Relaxed structures from a DFT study of Hf(OtBu)4 adsorbed on hydroxylated α-Al2O3(0001), with 15.3 bridging OH per nm²

They can include metastable forms and reference structures, such as a clean host or a free molecule. Learned potentials proposed many of the starting structures, and made any amorphous part.

The free adsorbate (C16H36HfO4), relaxed in r2SCAN+rVV10:
57
C16H36HfO4
Hf -0.007 -0.076 0.044
C -1.778 3.577 -0.874
C -2.041 2.14 -1.312
C -1.67 1.945 -2.78
C -3.498 1.758 -1.068
O -1.228 1.29 -0.529
H -2.386 4.279 -1.448
H -2.016 3.695 0.184
H -0.726 3.827 -1.02
H -0.619 2.198 -2.937
H -2.28 2.579 -3.426
H -1.818 0.904 -3.07
H -3.666 0.719 -1.358
H -4.171 2.394 -1.646
H -3.74 1.864 -0.01
C 3.021 -0.932 -2.231
C 1.633 -1.537 -2.421
C 1.654 -3.036 -2.139
C 1.11 -1.26 -3.827
O 0.752 -0.928 -1.5
H 3.364 -1.095 -1.207
H 3.743 -1.38 -2.916
H 2.989 0.144 -2.414
H 2.313 -3.558 -2.836
H 2.006 -3.222 -1.122
H 0.648 -3.448 -2.234
H 0.106 -1.671 -3.94
H 1.064 -0.184 -4.003
H 1.759 -1.709 -4.581
C 3.644 1.39 1.455
C 2.194 1.55 1.901
C 2.023 1.1 3.349
C 1.731 2.993 1.725
O 1.393 0.722 1.085
H 4.309 2.014 2.055
H 3.956 0.35 1.559
H 3.747 1.677 0.407
H 2.319 0.055 3.454
H 0.977 1.193 3.649
H 2.633 1.705 4.023
H 2.32 3.673 2.344
H 1.835 3.294 0.681
H 0.681 3.087 2.007
C -3.236 -1.787 1.605
C -1.792 -2.208 1.862
C -1.561 -3.648 1.411
C -1.434 -2.04 3.336
O -0.945 -1.37 1.106
H -3.932 -2.402 2.18
H -3.378 -0.743 1.889
H -3.474 -1.891 0.545
H -2.198 -4.339 1.966
H -0.519 -3.928 1.573
H -1.783 -3.746 0.347
H -2.055 -2.68 3.965
H -1.582 -1.002 3.641
H -0.387 -2.3 3.498

A slab (Al49C16H57HfO88), relaxed in r2SCAN+rVV10 with the first 35 atoms held:
211
Lattice="12.5758 0 0 -6.2879 10.891 0 0 0 31" pbc="T T F"
Al 0.001 0 5
Al 8.085 1.556 5
Al 3.594 3.112 5
Al -0.897 4.668 5
Al 7.187 6.224 5
Al 2.696 7.78 5
Al -1.796 9.335 5
O 11.002 0.59 5.137
O 1.299 1.069 5.137
O 3.871 1.453 5.137
O 6.511 2.146 5.137
O 9.383 2.625 5.137
O -0.621 3.009 5.137
O 2.019 3.702 5.137
O 4.892 4.181 5.137
O 7.464 4.565 5.137
O -2.472 5.258 5.137
O 0.401 5.737 5.137
O 2.972 6.121 5.137
O 5.612 6.814 5.137
O -4.091 7.293 5.137
O -1.519 7.677 5.137
O 1.121 8.369 5.137
O 3.994 8.848 5.137
O 6.565 9.233 5.137
O -3.37 9.925 5.137
O -0.498 10.404 5.137
O 2.074 10.789 5.137
Al 5.391 1.038 6.002
Al 0.899 2.594 6.002
Al 8.984 4.149 6.002
Al 4.492 5.705 6.002
Al 0.001 7.261 6.002
Al -4.49 8.817 6.002
Al 3.594 10.373 6.002
Al 2.696 0.519 6.28
Al 10.78 2.075 6.28
Al 6.288 3.631 6.28
Al 1.797 5.187 6.28
Al -2.694 6.743 6.28
Al 5.391 8.298 6.28
Al 0.899 9.854 6.28
O 4.275 0.066 7.281
O 6.789 0.559 7.277
O 9.597 0.933 7.278
O -0.217 1.621 7.281
O 2.297 2.115 7.278
O 5.106 2.489 7.279
O 7.868 3.177 7.281
O 10.382 3.671 7.278
O 0.614 4.044 7.279
O 3.377 4.733 7.28
O 5.89 5.227 7.278
O 8.7 5.601 7.279
O -1.115 6.289 7.28
O 1.399 6.783 7.278
O 4.208 7.156 7.279
O 6.97 7.844 7.28
O -3.092 8.339 7.278
O -0.284 8.712 7.279
O 2.478 9.401 7.28
O 4.992 9.895 7.278
O -4.774 10.268 7.278
Al 8.085 1.554 8.149
Al 2.696 7.778 8.15
Al -6.286 10.89 8.149
Al 3.594 3.11 8.151
Al -0.897 4.667 8.151
Al 7.188 6.222 8.151
Al -1.796 9.334 8.152
Al 5.386 1.038 8.611
Al 0.895 2.594 8.611
Al 8.98 4.149 8.611
Al 4.489 5.706 8.611
Al -0.004 7.262 8.611
Al -4.493 8.818 8.611
Al 3.59 10.373 8.61
O 8.36 0.12 9.464
O 11.184 0.478 9.469
O 1.111 0.965 9.466
O 3.868 1.677 9.463
O 6.694 2.032 9.466
O 9.198 2.518 9.464
O -0.625 3.231 9.464
O 2.204 3.59 9.467
O 4.705 4.077 9.466
O 7.461 4.79 9.462
O -2.29 5.144 9.469
O 0.212 5.633 9.463
O 2.97 6.344 9.463
O 5.795 6.701 9.469
O 8.297 7.189 9.466
O -1.521 7.901 9.464
O 1.303 8.257 9.468
O 3.805 8.743 9.462
O 6.563 9.455 9.46
O -3.187 9.813 9.469
O -0.684 10.3 9.468
Al 2.696 0.518 10.389
Al 10.779 2.072 10.39
Al 6.288 3.629 10.385
Al 1.797 5.186 10.383
Al -2.694 6.743 10.386
Al 5.388 8.296 10.384
Al 0.898 9.852 10.388
Al 12.554 0.018 10.718
Al 8.064 1.571 10.717
Al 3.572 3.132 10.723
Al -0.921 4.687 10.721
Al 7.162 6.244 10.724
Al 2.672 7.799 10.72
Al -1.819 9.357 10.725
O 6.94 0.445 11.614
O 9.601 1.102 11.578
O -0.419 1.542 11.629
O 2.444 2 11.607
H 0.335 2.156 11.628
O 5.114 2.656 11.566
O 7.671 3.101 11.609
O -2.046 3.555 11.614
H 8.427 3.713 11.616
O 0.623 4.214 11.556
O 3.171 4.653 11.633
O 6.041 5.109 11.612
O 8.706 5.771 11.567
O -1.321 6.21 11.626
O 1.548 6.667 11.611
O 4.21 7.326 11.57
O 6.762 7.766 11.631
O -2.942 8.223 11.613
H 7.516 8.38 11.648
O -0.277 8.88 11.571
O 2.274 9.323 11.625
O 5.14 9.776 11.598
H 3.024 9.942 11.638
O -4.769 10.435 11.564
O -2.22 10.878 11.63
H 4.819 0.604 11.654
H 3.925 5.267 11.654
H -0.566 6.821 11.651
H 7.34 0.159 12.44
H 2.825 1.72 12.443
H -1.667 3.262 12.446
H 6.435 4.827 12.441
H 1.955 6.375 12.43
H -2.542 7.935 12.437
H 5.537 9.484 12.422
H 9.735 1.379 12.486
H 5.273 2.908 12.476
H 0.787 4.47 12.463
H 8.863 6.039 12.472
H 4.356 7.624 12.469
H -0.11 9.142 12.476
H -4.609 10.681 12.475
H 6.904 2.297 13.759
H 0.775 2.7 13.807
H 8.31 4.351 13.809
H 12.285 0.015 13.927
H 3.829 9.473 13.939
H -0.824 4.799 13.968
H 2.101 3.798 14.232
H 6.867 9.398 14.327
H 0.52 5.814 14.517
H 4.709 8.03 14.514
C 1.323 3.145 14.639
H 5.608 3.041 14.732
H 7.031 5.218 14.698
C 6.346 10.267 14.743
C 6.554 2.49 14.775
C 7.922 4.591 14.8
C -0.248 5.106 14.843
C 4.203 8.951 14.822
H 1.807 2.338 15.195
H 6.368 1.538 15.277
H 8.679 5.161 15.346
H -5.518 10.844 15.338
H 3.348 8.679 15.445
C 7.604 3.293 15.539
H -0.926 5.634 15.518
O 8.792 2.522 15.593
C 0.369 3.906 15.557
C 5.165 9.837 15.611
O -0.677 3.027 15.921
O 10.752 0.104 16.015
Hf 10.418 1.945 16.469
H 1.911 5.028 16.589
H 6.201 8.202 16.596
C 1.085 4.354 16.827
C 5.653 9.109 16.861
C 7.133 3.578 16.962
H 6.213 4.166 16.959
H 1.484 3.488 17.358
H 6.317 9.758 17.436
H 6.944 2.64 17.489
H 7.896 4.131 17.515
H 0.39 4.875 17.489
H 4.805 8.834 17.491
O 10.208 2.123 18.364
H -0.102 1.932 19.702
H 4.64 10.831 19.657
H 9.18 0.174 19.81
C 10.317 2.008 19.768
H -0.765 3.564 19.876
C 10.153 0.538 20.142
H 8.236 2.5 20.065
H 9.323 3.896 20.096
C -0.884 2.523 20.183
C 9.213 2.853 20.397
H 10.229 0.397 21.222
H -0.752 2.46 21.265
H 9.253 2.799 21.486

A slab (Al49C16H57HfO88), relaxed in r2SCAN+rVV10 with the first 35 atoms held:
211
Lattice="12.5758 0 0 -6.2879 10.891 0 0 0 31" pbc="T T F"
Al 0.001 0 5
Al 8.085 1.556 5
Al 3.594 3.112 5
Al -0.897 4.668 5
Al 7.187 6.224 5
Al 2.696 7.78 5
Al -1.796 9.335 5
O 11.002 0.59 5.137
O 1.299 1.069 5.137
O 3.871 1.453 5.137
O 6.511 2.146 5.137
O 9.383 2.625 5.137
O -0.621 3.009 5.137
O 2.019 3.702 5.137
O 4.892 4.181 5.137
O 7.464 4.565 5.137
O -2.472 5.258 5.137
O 0.401 5.737 5.137
O 2.972 6.121 5.137
O 5.612 6.814 5.137
O -4.091 7.293 5.137
O -1.519 7.677 5.137
O 1.121 8.369 5.137
O 3.994 8.848 5.137
O 6.565 9.233 5.137
O -3.37 9.925 5.137
O -0.498 10.404 5.137
O 2.074 10.789 5.137
Al 5.391 1.038 6.002
Al 0.899 2.594 6.002
Al 8.984 4.149 6.002
Al 4.492 5.705 6.002
Al 0.001 7.261 6.002
Al -4.49 8.817 6.002
Al 3.594 10.373 6.002
Al 2.696 0.519 6.281
Al 10.78 2.075 6.281
Al 6.289 3.631 6.281
Al 1.797 5.187 6.281
Al -2.694 6.742 6.281
Al 5.39 8.299 6.281
Al 0.899 9.854 6.281
O 4.275 0.065 7.28
O 6.789 0.56 7.278
O 9.598 0.933 7.279
O -0.216 1.621 7.281
O 2.297 2.115 7.277
O 5.106 2.489 7.278
O 7.868 3.177 7.281
O 10.381 3.671 7.278
O 0.614 4.045 7.279
O 3.377 4.733 7.28
O 5.89 5.228 7.277
O 8.699 5.601 7.278
O -1.114 6.288 7.281
O 1.399 6.782 7.279
O 4.207 7.157 7.28
O 6.97 7.846 7.28
O -3.092 8.339 7.278
O -0.283 8.712 7.279
O 2.478 9.401 7.281
O 4.992 9.894 7.278
O -4.775 10.268 7.279
Al 3.594 3.11 8.149
Al 7.187 6.223 8.149
Al 0.001 -0.001 8.15
Al 8.086 1.555 8.151
Al -0.898 4.666 8.152
Al 2.696 7.779 8.153
Al -1.794 9.334 8.15
Al 5.388 1.038 8.611
Al 0.895 2.595 8.611
Al 8.98 4.151 8.612
Al 4.488 5.707 8.611
Al -0.001 7.26 8.613
Al -4.493 8.818 8.611
Al 3.591 10.374 8.612
O 8.36 0.122 9.464
O 11.184 0.478 9.47
O 1.114 0.964 9.465
O 3.87 1.675 9.463
O 6.694 2.034 9.469
O 9.196 2.521 9.467
O -0.626 3.233 9.463
O 2.203 3.588 9.466
O 4.707 4.076 9.463
O 7.46 4.789 9.461
O -2.288 5.146 9.467
O 0.215 5.629 9.47
O 2.968 6.344 9.465
O 5.796 6.703 9.466
O 8.297 7.19 9.463
O -1.52 7.899 9.463
O 1.305 8.257 9.469
O 3.806 8.745 9.466
O 6.564 9.457 9.465
O -3.187 9.813 9.469
O -0.685 10.3 9.465
Al 2.698 0.517 10.387
Al 10.778 2.075 10.391
Al 6.29 3.63 10.387
Al 1.798 5.183 10.393
Al -2.696 6.74 10.385
Al 5.39 8.3 10.386
Al 0.9 9.854 10.385
Al 12.556 0.021 10.72
Al 8.062 1.578 10.723
Al 3.574 3.13 10.716
Al -0.917 4.687 10.726
Al 7.162 6.245 10.718
Al 2.672 7.796 10.726
Al -1.818 9.353 10.721
O 6.939 0.444 11.612
O 9.602 1.105 11.575
O -0.415 1.55 11.612
O 2.456 1.999 11.613
H 0.328 2.178 11.618
O 5.113 2.657 11.569
O 7.661 3.1 11.629
O -2.05 3.564 11.609
H 8.413 3.717 11.649
O 0.625 4.205 11.567
O 3.176 4.655 11.614
O 6.037 5.114 11.608
H 3.929 5.27 11.611
O 8.701 5.769 11.562
O -1.316 6.21 11.628
O 1.543 6.667 11.611
H -0.558 6.82 11.636
O 4.22 7.325 11.559
O 6.764 7.766 11.633
O -2.942 8.22 11.609
O -0.274 8.884 11.566
O 2.273 9.322 11.627
O 5.143 9.784 11.614
O -4.768 10.438 11.573
O -2.217 10.874 11.632
H 4.826 0.595 11.652
H 7.518 8.38 11.651
H 3.029 9.933 11.653
H 7.339 0.157 12.436
H 2.874 1.71 12.428
H 6.427 4.833 12.439
H -2.54 7.928 12.431
H 5.54 9.489 12.437
H 9.744 1.379 12.482
H 5.274 2.926 12.473
H -1.694 3.32 12.466
H 0.81 4.375 12.492
H 8.844 6.046 12.466
H 1.872 6.381 12.468
H 4.398 7.55 12.471
H -0.121 9.161 12.469
H -4.608 10.715 12.475
H 3.923 5.677 13.704
H 1.159 1.617 13.821
H 11.339 1.808 13.79
H 2.66 8.019 13.829
H -0.772 7.672 13.934
H -2.499 5.877 13.983
H -1.962 8.94 14.328
H -3.786 7.063 14.363
H 5.228 6.426 14.649
C 4.274 5.894 14.712
C -1.278 8.196 14.749
C -3.028 6.396 14.788
C 3.041 8.089 14.849
H 3.982 8.646 14.829
H 0.982 0.225 14.914
C 1.121 1.309 14.868
C 11.223 1.682 14.868
H 10.954 0.638 15.052
H 10.421 2.321 15.244
H 4.442 4.941 15.218
H -0.525 8.719 15.344
H 2.069 1.56 15.351
O 0.184 3.43 15.418
H 9.043 5.654 15.41
O 1.998 6.018 15.41
H 2.318 8.667 15.431
C 3.237 6.712 15.477
C -0.034 2.033 15.555
C -2.018 7.184 15.619
O -1.069 6.266 16.128
Hf 0.491 5.154 16.258
H -3.45 8.583 16.448
C -2.698 7.871 16.797
C 3.648 6.851 16.94
C -0.091 1.681 17.038
H 4.608 7.366 17.026
H -0.225 0.607 17.179
H 3.74 5.866 17.401
H -3.187 7.131 17.433
H -1.961 8.411 17.395
H 0.833 1.986 17.536
H -0.925 2.199 17.519
H 2.899 7.423 17.494
O 0.863 4.916 18.123
H -0.762 6.721 19.155
H 0.907 7.303 19.275
H -1.278 4.285 19.537
C 0.692 5.166 19.51
C 0.184 6.594 19.685
H 2.769 5.693 19.783
H 0.031 3.146 19.895
H 2.418 3.972 20.014
C -0.323 4.166 20.053
C 2.046 4.983 20.188
H 0.029 6.829 20.739
H -0.485 4.317 21.122
H 1.966 5.145 21.265

A slab (Al49C16H57HfO88), relaxed in r2SCAN+rVV10 with the first 35 atoms held:
211
Lattice="12.5758 0 0 -6.2879 10.891 0 0 0 31" pbc="T T F"
Al 0.001 0 5
Al 8.085 1.556 5
Al 3.594 3.112 5
Al -0.897 4.668 5
Al 7.187 6.224 5
Al 2.696 7.78 5
Al -1.796 9.335 5
O 11.002 0.59 5.137
O 1.299 1.069 5.137
O 3.871 1.453 5.137
O 6.511 2.146 5.137
O 9.383 2.625 5.137
O -0.621 3.009 5.137
O 2.019 3.702 5.137
O 4.892 4.181 5.137
O 7.464 4.565 5.137
O -2.472 5.258 5.137
O 0.401 5.737 5.137
O 2.972 6.121 5.137
O 5.612 6.814 5.137
O -4.091 7.293 5.137
O -1.519 7.677 5.137
O 1.121 8.369 5.137
O 3.994 8.848 5.137
O 6.565 9.233 5.137
O -3.37 9.925 5.137
O -0.498 10.404 5.137
O 2.074 10.789 5.137
Al 5.391 1.038 6.002
Al 0.899 2.594 6.002
Al 8.984 4.149 6.002
Al 4.492 5.705 6.002
Al 0.001 7.261 6.002
Al -4.49 8.817 6.002
Al 3.594 10.373 6.002
Al 2.696 0.519 6.281
Al 10.78 2.075 6.281
Al 6.288 3.631 6.281
Al 1.797 5.187 6.281
Al -2.694 6.743 6.281
Al 5.391 8.298 6.281
Al 0.899 9.854 6.28
O 4.274 0.066 7.281
O 6.789 0.559 7.277
O 9.598 0.933 7.278
O -0.216 1.621 7.282
O 2.298 2.115 7.279
O 5.106 2.488 7.279
O 7.868 3.178 7.281
O 10.382 3.671 7.278
O 0.615 4.044 7.279
O 3.377 4.733 7.281
O 5.891 5.227 7.279
O 8.699 5.601 7.28
O -1.115 6.288 7.28
O 1.399 6.782 7.277
O 4.208 7.156 7.279
O 6.971 7.845 7.281
O -3.093 8.339 7.278
O -0.283 8.712 7.278
O 2.48 9.4 7.279
O 4.993 9.894 7.278
O -4.774 10.269 7.28
Al 8.086 1.554 8.148
Al 2.697 7.777 8.15
Al 0.002 -0.001 8.151
Al 3.594 3.11 8.152
Al -0.897 4.666 8.15
Al 7.187 6.223 8.153
Al -1.795 9.334 8.15
Al 5.386 1.039 8.611
Al 0.897 2.594 8.612
Al 8.979 4.151 8.611
Al 4.49 5.705 8.613
Al -0.002 7.262 8.61
Al -4.493 8.818 8.613
Al 3.592 10.372 8.61
O 8.36 0.119 9.46
O 11.187 0.477 9.466
O 1.114 0.966 9.47
O 3.869 1.676 9.467
O 6.693 2.032 9.468
O 9.197 2.519 9.463
O -0.623 3.232 9.465
O 2.202 3.588 9.47
O 4.707 4.072 9.465
O 7.46 4.79 9.465
O -2.289 5.145 9.47
O 0.213 5.633 9.465
O 2.971 6.345 9.463
O 5.797 6.704 9.467
O 8.298 7.189 9.469
O -1.523 7.899 9.46
O 1.309 8.257 9.461
O 3.809 8.744 9.467
O 6.565 9.457 9.466
O -3.188 9.814 9.473
O -0.684 10.298 9.462
Al 2.697 0.519 10.394
Al 10.779 2.072 10.385
Al 6.29 3.629 10.393
Al 1.798 5.186 10.386
Al -2.694 6.742 10.387
Al 5.391 8.297 10.389
Al 0.901 9.851 10.38
Al 12.555 0.02 10.722
Al 8.063 1.571 10.716
Al 3.578 3.132 10.725
Al -0.922 4.687 10.721
Al 7.165 6.244 10.725
Al 2.674 7.8 10.72
Al -1.814 9.355 10.721
O -0.268 8.869 11.544
O 6.94 0.44 11.61
H 4.833 0.604 11.642
O 9.605 1.097 11.562
O -0.424 1.543 11.626
O 2.456 2.002 11.621
H 0.325 2.163 11.638
O 5.118 2.659 11.579
O 7.668 3.099 11.613
O -2.045 3.554 11.614
H 8.422 3.713 11.628
O 0.619 4.218 11.573
O 3.177 4.66 11.613
O 6.025 5.119 11.595
H 3.93 5.275 11.633
O 8.708 5.769 11.568
O -1.318 6.21 11.632
O 1.543 6.671 11.605
H -0.563 6.823 11.636
O 4.213 7.326 11.57
O 6.764 7.765 11.633
O -2.938 8.225 11.614
O 2.272 9.321 11.627
O 5.143 9.78 11.613
O -4.77 10.441 11.578
O -2.208 10.879 11.626
H 7.517 8.381 11.657
H 3.025 9.935 11.65
H 7.337 0.135 12.43
H -1.641 3.258 12.434
H 1.916 6.403 12.448
H -2.533 7.933 12.434
H 5.542 9.494 12.438
H 9.768 1.341 12.473
H 2.857 1.733 12.452
H 5.29 2.893 12.493
H 0.755 4.517 12.472
H 6.327 4.871 12.472
H 8.872 6.015 12.478
H 4.373 7.588 12.476
H -0.077 9.071 12.459
H -4.632 10.722 12.483
H 7.895 1.88 13.736
H 1.129 2.617 13.7
H 7.806 4.297 13.786
H 2.445 4.809 13.793
H -3.047 10.532 13.914
H -0.647 10.12 14.036
H -0.976 8.414 14.443
H -3.56 8.944 14.489
C 0.785 2.79 14.72
H -0.193 3.278 14.678
H 1.049 5.526 14.664
C 8.211 1.844 14.78
H 9.304 1.875 14.826
C 1.997 4.989 14.775
C -3.253 9.942 14.811
C 8.039 4.34 14.85
C -0.803 9.413 14.855
H 9.118 4.486 14.951
H 7.873 0.908 15.232
H 0.663 1.824 15.215
H 7.525 5.188 15.308
O 6.187 2.939 15.415
H 2.679 5.618 15.352
H -4.074 10.393 15.373
O 3.032 2.971 15.491
C 7.604 3.036 15.515
C 1.787 3.652 15.482
H 0.097 9.382 15.472
C -1.998 9.886 15.678
O 4.581 0.302 16.135
Hf 4.608 2.213 16.297
H -2.41 7.964 16.591
C 1.332 3.864 16.922
C -2.21 8.993 16.896
C 8.001 3.03 16.988
H 0.386 4.41 16.954
H 9.084 3.111 17.102
H 1.195 2.904 17.423
H 7.676 2.1 17.464
H 7.529 3.865 17.51
H 2.081 4.436 17.474
H -1.322 9.005 17.53
H -3.059 9.351 17.482
O 4.658 2.622 18.171
H 4.465 0.241 19.294
H 6.142 0.796 19.391
H 2.574 1.875 19.619
C 4.675 2.373 19.566
C 5.138 0.938 19.797
H 6.646 3.219 19.817
H 2.921 3.589 19.898
H 5.327 4.386 19.995
C 3.261 2.573 20.102
C 5.64 3.363 20.211
H 5.158 0.699 20.862
H 3.226 2.404 21.18
H 5.668 3.228 21.294

A slab (Al49C16H57HfO88), relaxed in r2SCAN+rVV10 with the first 35 atoms held:
211
Lattice="12.5758 0 0 -6.2879 10.891 0 0 0 31" pbc="T T F"
Al 0.001 0 5
Al 8.085 1.556 5
Al 3.594 3.112 5
Al -0.897 4.668 5
Al 7.187 6.224 5
Al 2.696 7.78 5
Al -1.796 9.335 5
O 11.002 0.59 5.137
O 1.299 1.069 5.137
O 3.871 1.453 5.137
O 6.511 2.146 5.137
O 9.383 2.625 5.137
O -0.621 3.009 5.137
O 2.019 3.702 5.137
O 4.892 4.181 5.137
O 7.464 4.565 5.137
O -2.472 5.258 5.137
O 0.401 5.737 5.137
O 2.972 6.121 5.137
O 5.612 6.814 5.137
O -4.091 7.293 5.137
O -1.519 7.677 5.137
O 1.121 8.369 5.137
O 3.994 8.848 5.137
O 6.565 9.233 5.137
O -3.37 9.925 5.137
O -0.498 10.404 5.137
O 2.074 10.789 5.137
Al 5.391 1.038 6.002
Al 0.899 2.594 6.002
Al 8.984 4.149 6.002
Al 4.492 5.705 6.002
Al 0.001 7.261 6.002
Al -4.49 8.817 6.002
Al 3.594 10.373 6.002
Al 2.696 0.519 6.281
Al 10.78 2.075 6.281
Al 6.289 3.631 6.281
Al 1.797 5.187 6.281
Al -2.694 6.742 6.281
Al 5.39 8.298 6.281
Al 0.899 9.854 6.281
O 4.275 0.066 7.28
O 6.789 0.559 7.278
O 9.597 0.933 7.279
O -0.216 1.622 7.28
O 2.297 2.116 7.278
O 5.106 2.489 7.279
O 7.869 3.177 7.281
O 10.382 3.67 7.279
O 0.615 4.045 7.28
O 3.376 4.733 7.281
O 5.89 5.226 7.278
O 8.7 5.6 7.279
O -1.114 6.289 7.281
O 1.399 6.783 7.279
O 4.208 7.155 7.28
O 6.97 7.844 7.28
O -3.093 8.339 7.278
O -0.283 8.712 7.279
O 2.478 9.4 7.28
O 4.992 9.894 7.278
O -4.775 10.268 7.278
Al 0.001 -0.001 8.149
Al -1.795 9.334 8.149
Al 8.085 1.554 8.152
Al 3.594 3.11 8.15
Al -0.897 4.667 8.152
Al 7.187 6.221 8.151
Al 2.696 7.778 8.152
Al 5.387 1.039 8.611
Al 0.896 2.595 8.612
Al 8.981 4.149 8.612
Al 4.488 5.706 8.612
Al -0.002 7.261 8.612
Al -4.494 8.817 8.61
Al 3.589 10.373 8.611
O 8.359 0.12 9.465
O 11.184 0.478 9.465
O 1.111 0.964 9.464
O 3.867 1.676 9.462
O 6.694 2.033 9.469
O 9.196 2.52 9.468
O -0.621 3.233 9.467
O 2.2 3.591 9.471
O 4.705 4.075 9.465
O 7.462 4.788 9.463
O -2.288 5.144 9.467
O 0.215 5.632 9.468
O 2.969 6.343 9.466
O 5.797 6.701 9.466
O 8.298 7.187 9.466
O -1.523 7.9 9.461
O 1.303 8.257 9.471
O 3.805 8.742 9.463
O 6.564 9.455 9.463
O -3.189 9.814 9.468
O -0.687 10.301 9.465
Al 2.694 0.517 10.386
Al 10.779 2.073 10.388
Al 6.29 3.628 10.387
Al 1.797 5.185 10.394
Al -2.694 6.741 10.385
Al 5.39 8.296 10.382
Al 0.897 9.852 10.389
Al 12.552 0.018 10.719
Al 8.062 1.575 10.725
Al 3.572 3.13 10.719
Al -0.92 4.686 10.722
Al 7.166 6.243 10.722
Al 2.674 7.799 10.723
Al -1.823 9.355 10.719
O 6.938 0.442 11.614
O 9.603 1.099 11.57
O -0.424 1.54 11.624
O 2.444 1.998 11.601
H 0.329 2.154 11.638
O 5.112 2.653 11.566
O 7.66 3.096 11.63
O -2.043 3.555 11.614
O 0.619 4.223 11.587
O 3.175 4.654 11.628
O 6.038 5.109 11.603
H 3.93 5.268 11.638
O 8.707 5.765 11.569
O -1.319 6.212 11.62
O 1.55 6.67 11.619
H -0.566 6.827 11.632
O 4.218 7.322 11.56
O 6.763 7.766 11.63
O -2.948 8.222 11.605
O -0.283 8.884 11.565
O 2.276 9.32 11.629
O 5.132 9.78 11.597
H 3.029 9.936 11.648
O -4.773 10.436 11.573
O -2.222 10.875 11.633
H 4.818 0.601 11.65
H 8.413 3.712 11.653
H 7.516 8.381 11.651
H 7.332 0.154 12.442
H 2.829 1.721 12.436
H -1.644 3.275 12.441
H 6.416 4.824 12.438
H -2.558 7.947 12.438
H 5.498 9.502 12.439
H 9.77 1.361 12.476
H 5.281 2.89 12.477
H 0.757 4.531 12.484
H 8.884 6.016 12.475
H 1.931 6.388 12.454
H 4.402 7.577 12.464
H -0.153 9.177 12.467
H -4.617 10.724 12.473
H 0.915 2.68 13.725
H 3.348 3.383 13.832
H -0.923 7.412 13.847
H 4.649 5.974 13.936
H 6.259 6.698 14.025
H 1.129 9.045 13.961
H 3.766 8.432 14.244
H -1.975 8.708 14.48
H 5.418 9.043 14.53
H -0.006 10.302 14.541
H 3.666 1.807 14.616
C 5.451 6.263 14.62
H 1.134 1.22 14.694
C 0.964 2.3 14.745
C 3.411 2.858 14.789
C -1.302 7.889 14.753
C 0.648 9.477 14.843
C 4.546 8.578 14.998
H 5.812 5.358 15.114
H 0.003 2.47 15.234
H -1.869 7.143 15.315
H 4.213 3.311 15.379
C 2.078 2.991 15.524
H 1.437 9.883 15.48
O 1.764 4.373 15.605
C -0.14 8.408 15.598
C 4.933 7.255 15.656
H 4.152 9.269 15.747
O 0.729 7.326 15.855
O 3.78 6.705 16.262
H 6.896 7.895 16.317
Hf 1.997 6.056 16.538
C 5.975 7.492 16.744
H -1.327 9.792 16.776
H 2.415 1.358 16.915
C 2.176 2.423 16.937
C -0.645 8.953 16.93
H 6.208 6.553 17.249
H 1.229 2.558 17.464
H 2.957 2.94 17.5
H -1.172 8.171 17.479
H 5.596 8.199 17.484
H 0.195 9.297 17.539
O 1.769 5.796 18.426
H 4.097 6.439 19.468
H 3.837 4.698 19.663
C 2.038 5.884 19.812
H 2.175 8.039 19.773
C 3.536 5.684 20.024
H 1.535 3.812 20.137
H 0.545 7.419 20.085
H 0.174 4.928 20.329
C 1.606 7.266 20.293
C 1.241 4.792 20.516
H 3.798 5.762 21.081
H 1.771 7.378 21.366
H 1.413 4.814 21.594

The free adsorbate (C16H36HfO4), relaxed in r2SCAN+rVV10:
57
C16H36HfO4
Hf -0.037 -0.03 -0.071
C -1.274 0.72 3.859
C -0.088 -0.004 3.23
C -0.152 -1.501 3.52
C 1.23 0.586 3.723
O -0.157 0.181 1.832
H -1.269 0.608 4.945
H -1.232 1.784 3.619
H -2.209 0.315 3.47
H -1.086 -1.917 3.138
H -0.098 -1.696 4.593
H 0.678 -2.014 3.03
H 2.07 0.076 3.247
H 1.327 0.48 4.805
H 1.283 1.646 3.469
C -0.597 -3.684 -1.823
C 0.593 -3.129 -1.045
C 1.785 -2.902 -1.969
C 0.969 -4.062 0.102
O 0.215 -1.886 -0.492
H -0.882 -2.99 -2.615
H -0.355 -4.648 -2.274
H -1.451 -3.815 -1.156
H 2.123 -3.84 -2.414
H 1.511 -2.215 -2.773
H 2.614 -2.463 -1.411
H 1.807 -3.645 0.664
H 0.123 -4.179 0.782
H 1.255 -5.047 -0.271
C -3.653 0.223 -2.113
C -2.935 1.152 -1.138
C -2.751 2.538 -1.75
C -3.695 1.241 0.182
O -1.656 0.613 -0.88
H -4.653 0.596 -2.344
H -3.087 0.147 -3.043
H -3.743 -0.775 -1.681
H -2.163 2.466 -2.666
H -2.221 3.188 -1.051
H -3.714 2.993 -1.987
H -4.69 1.666 0.035
H -3.803 0.247 0.619
H -3.148 1.869 0.887
C 2.873 2.672 0.166
C 2.402 1.96 -1.098
C 3.566 1.25 -1.784
C 1.73 2.942 -2.054
O 1.454 0.983 -0.728
H 3.617 3.437 -0.067
H 2.027 3.151 0.663
H 3.316 1.954 0.858
H 3.21 0.712 -2.663
H 4.02 0.531 -1.1
H 4.331 1.964 -2.097
H 2.428 3.719 -2.372
H 0.878 3.417 -1.564
H 1.368 2.415 -2.938
